Relaxed surfaces of Ca2PbI6 (R-3m)

Miller indices refer to the conventional cell with roughly a = 4.6 Å, c = 67.2 Å. A slab's termination, or an adsorbate's site, needn't be the most stable one. Unless it was free, the lattice is the bulk crystal's, which may come from another functional.

A (0001) slab (2 Ca, 6 I and 1 Pb atoms), relaxed in r2SCAN+rVV10:
9
Lattice="4.4961 0 0 -2.248 3.8937 0 0 0 32.6633" pbc="T T F"
I 0 0 7.51
Ca 2.248 1.298 9.268
I 0 2.596 11.027
I 0 0 14.414
Pb 0 2.596 16.332
I 2.248 1.298 18.249
I 0 2.596 21.636
Ca 0 0 23.395
I 2.248 1.298 25.153
